Relaxed structures: Fd-3m Fe3O4(100) on Fm-3m TiN(100)

1 cell of Fe3O4(100) on 4 of TiN(100), with [01-1] along [011]; the film is strained by +1.6% and +1.6% in the plane and −1.8% along its normal. The learned potential PET-MAD placed the film on the substrate, for up to three pairs of terminations. DFT then relaxed up to 6 Å on each side of the interface, with the rest of the substrate held and the rest of the film rigid, and the same atoms of each slab alone.

The interface (18 Fe, 24 N, 24 O and 24 Ti atoms), relaxed in r2SCAN+rVV10:
90
Lattice="5.9858 0 0 0 5.9858 0 0 0 38.4" pbc="T T F"
N 0.001 0 7.265
N 2.994 0 7.265
N 0.001 2.993 7.265
N 2.994 2.993 7.265
Ti 1.496 1.494 7.447
Ti 4.489 1.494 7.447
Ti 1.496 4.487 7.447
Ti 4.489 4.487 7.447
N 1.496 1.495 9.428
N 4.489 1.495 9.428
Ti 2.991 2.991 9.448
Ti 5.984 2.991 9.448
N 1.496 4.488 9.428
N 4.489 4.488 9.428
Ti 2.991 5.984 9.448
Ti 5.984 5.984 9.448
Ti 1.494 1.496 11.528
Ti 4.487 1.496 11.528
Ti 1.494 4.489 11.528
Ti 4.487 4.489 11.528
N -0.001 2.992 11.558
N 2.992 2.992 11.558
N -0.001 5.984 11.558
N 2.992 5.984 11.558
N 1.492 1.495 13.637
N 4.49 1.495 13.637
N 1.491 4.488 13.648
Ti 0 0.001 13.68
Ti 2.989 2.989 13.695
Ti 5.983 2.994 13.694
N 4.49 4.488 13.65
Ti 2.992 5.983 13.705
Ti 1.487 1.495 15.751
Ti 4.492 1.496 15.751
N 2.991 2.993 15.806
N 5.984 2.991 15.813
Ti 1.49 4.487 15.778
Ti 4.493 4.488 15.785
N 2.99 5.984 15.8
N 5.984 5.983 15.806
Ti 2.981 0.052 17.866
N 1.492 1.494 17.854
N 4.489 1.492 17.855
Ti 2.995 2.957 17.913
N 1.503 4.488 17.868
N 4.482 4.488 17.858
Ti 5.98 0.036 18.029
Ti 0.008 2.926 17.975
O 2.97 3.037 19.927
O 5.96 3.131 19.896
O 0.025 5.927 19.915
O 2.992 5.891 19.918
Fe 4.452 4.521 19.977
Fe 1.477 4.474 20.063
Fe 3.023 1.474 20.985
Fe 0.059 2.941 21.948
Fe 0.052 5.887 21.912
O 4.586 1.426 22.017
O 1.444 1.461 22.024
O 4.63 4.425 22.023
O 1.527 4.459 22.06
Fe 3.081 4.442 23.096
O 0.067 0.005 24.011
Fe 1.522 1.441 24.044
Fe 4.639 1.457 24.006
O 0.079 2.895 24.026
O 3.075 0.042 24.107
O 3.082 2.854 24.104
Fe 0.088 4.446 25.069
O 1.641 1.453 26.053
O 4.521 1.453 26.053
Fe 3.081 2.949 26.091
O 1.641 4.446 26.13
O 4.521 4.446 26.13
Fe 3.081 5.942 26.091
Fe 0.088 1.453 27.114
O 3.081 3.006 28.098
Fe 1.585 4.446 28.137
Fe 4.578 4.446 28.137
O 3.081 5.886 28.098
O 0.088 3.006 28.175
O 0.088 5.886 28.175
Fe 3.081 1.453 29.16
O 1.528 4.446 30.144
O 4.634 4.446 30.144
O 1.528 1.453 30.221
O 4.634 1.453 30.221
Fe 0.088 2.949 30.182
Fe 0.088 5.942 30.182
Fe 3.081 4.446 31.205

The strained slab of Fd-3m Fe3O4(100) alone (18 Fe and 24 O atoms), relaxed in r2SCAN+rVV10:
42
Lattice="5.9858 0 0 0 5.9858 0 0 0 25.6" pbc="T T F"
O 2.998 3.156 7.234
O 2.998 5.831 7.232
O 0.005 3.227 7.29
Fe 1.539 4.493 7.32
Fe 4.457 4.493 7.321
O 0.005 5.759 7.287
Fe 2.998 1.5 8.081
Fe 0.006 0.038 9.169
Fe 0.006 2.961 9.17
O 1.455 1.5 9.274
O 4.542 1.5 9.274
O 1.433 4.492 9.313
O 4.564 4.492 9.314
Fe 2.998 4.492 10.318
O 0.006 0.072 11.247
O 0.006 2.928 11.247
Fe 1.486 1.499 11.269
Fe 4.509 1.5 11.266
O 2.996 0.081 11.352
O 2.996 2.919 11.351
Fe 0.002 4.493 12.308
Fe 2.995 0.003 13.331
O 1.555 1.5 13.292
O 4.435 1.5 13.292
Fe 2.995 2.996 13.331
O 1.555 4.493 13.369
O 4.435 4.493 13.369
Fe 0.002 1.5 14.353
O 2.995 3.053 15.338
O 2.995 5.932 15.338
O 0.002 3.053 15.415
Fe 1.499 4.493 15.376
Fe 4.492 4.493 15.376
O 0.002 5.932 15.415
Fe 2.995 1.5 16.399
Fe 0.002 0.003 17.422
Fe 0.002 2.996 17.422
O 1.442 4.493 17.383
O 4.548 4.493 17.383
O 1.442 1.5 17.46
O 4.548 1.5 17.46
Fe 2.995 4.493 18.444

The interface (18 Fe, 24 N, 24 O and 24 Ti atoms), relaxed in r2SCAN+rVV10:
90
Lattice="5.9858 0 0 0 5.9858 0 0 0 38.4" pbc="T T F"
N 0.001 0 7.345
N 2.994 0 7.345
N 0.001 2.993 7.345
N 2.994 2.993 7.345
Ti 1.496 1.494 7.528
Ti 4.489 1.494 7.528
Ti 1.496 4.487 7.528
Ti 4.489 4.487 7.528
N 1.496 1.495 9.508
N 4.489 1.495 9.508
Ti 2.991 2.991 9.529
Ti 5.984 2.991 9.529
N 1.496 4.488 9.508
N 4.489 4.488 9.508
Ti 2.991 5.984 9.529
Ti 5.984 5.984 9.529
Ti 1.494 1.496 11.609
Ti 4.487 1.496 11.609
N -0.001 2.992 11.638
N 2.992 2.992 11.638
Ti 1.494 4.489 11.609
Ti 4.487 4.489 11.609
N -0.001 5.984 11.638
N 2.992 5.984 11.638
N 1.496 1.497 13.727
N 4.488 1.496 13.712
N 1.496 4.488 13.721
N 4.488 4.488 13.725
Ti 2.989 0 13.766
Ti 0.003 2.99 13.762
Ti 2.993 2.995 13.763
Ti 5.985 5.982 13.767
Ti 4.491 1.497 15.822
Ti 1.494 4.488 15.838
Ti 4.491 4.489 15.84
N 0.003 0 15.863
Ti 1.506 1.497 15.855
N 0.001 2.993 15.868
N 2.994 2.994 15.864
N 2.995 5.982 15.871
Ti 5.97 0.029 17.929
N 1.494 1.492 17.939
N 4.487 1.497 17.933
Ti 3.005 2.975 17.956
Ti 5.944 2.99 17.953
N 1.49 4.488 17.96
N 4.497 4.489 17.951
Ti 3.027 5.977 17.959
Fe 1.813 1.531 19.927
O 0.063 3.022 20.023
O 3.029 3.108 20.043
O 5.935 5.932 20.017
Fe 4.513 4.53 20.089
O 2.888 5.887 20.056
Fe 1.478 4.466 20.229
Fe 5.747 1.474 21.172
O 1.476 1.544 22.079
O 4.224 1.557 22.235
Fe 2.861 3.121 22.163
O 4.297 4.537 22.168
O 1.415 4.572 22.233
Fe 2.889 0.057 22.332
Fe 5.833 4.489 23.267
Fe 1.349 1.483 24.239
O 2.815 2.884 24.218
O 2.838 0.014 24.312
O 5.83 0.1 24.285
Fe 4.294 1.474 24.253
O 5.817 2.932 24.306
Fe 2.84 4.428 25.307
O 1.287 1.435 26.291
O 4.393 1.435 26.291
Fe 5.833 2.931 26.329
Fe 5.833 5.924 26.329
O 1.287 4.428 26.368
O 4.393 4.428 26.368
Fe 2.84 1.435 27.352
O 5.833 2.988 28.336
O 5.833 5.868 28.336
O 2.84 2.988 28.414
Fe 1.343 4.428 28.375
Fe 4.336 4.428 28.375
O 2.84 5.868 28.414
Fe 5.833 1.435 29.398
Fe 2.84 2.931 30.42
O 1.4 4.428 30.382
O 4.28 4.428 30.382
Fe 2.84 5.924 30.42
O 1.4 1.435 30.459
O 4.28 1.435 30.459

The strained slab of Fd-3m Fe3O4(100) alone (18 Fe and 24 O atoms), relaxed in r2SCAN+rVV10:
42
Lattice="5.9858 0 0 0 5.9858 0 0 0 25.6" pbc="T T F"
Fe 1.839 1.507 7.973
O 4.688 3.108 8.03
O 4.685 5.889 8.031
O 1.673 3.273 8.129
O 1.674 5.727 8.121
Fe 0.041 4.5 8.322
Fe 3.322 4.5 8.279
Fe 4.685 1.506 8.977
O 3.078 1.504 10.033
O 0.241 1.506 10.164
Fe 1.645 3.014 10.279
O 0.153 4.499 10.271
O 3.038 4.499 10.256
Fe 1.646 5.985 10.281
Fe 4.591 4.498 11.326
Fe 2.955 1.505 12.136
O 1.535 0.073 12.276
O 4.511 0.104 12.308
Fe 0.048 1.506 12.25
O 1.535 2.938 12.276
O 4.512 2.907 12.309
Fe 1.503 4.498 13.292
Fe 4.495 0.009 14.315
O 3.056 1.506 14.276
O 5.935 1.506 14.276
Fe 4.495 3.002 14.315
O 3.056 4.498 14.353
O 5.935 4.498 14.353
Fe 1.503 1.506 15.338
O 4.495 3.059 16.322
O 4.495 5.938 16.322
O 1.503 3.059 16.399
Fe 0.006 4.498 16.36
Fe 2.999 4.498 16.36
O 1.503 5.938 16.399
Fe 4.495 1.506 17.383
Fe 1.503 0.009 18.406
O 0.063 1.506 18.444
O 2.942 1.506 18.444
Fe 1.503 3.002 18.406
O 0.063 4.498 18.367
O 2.942 4.498 18.367
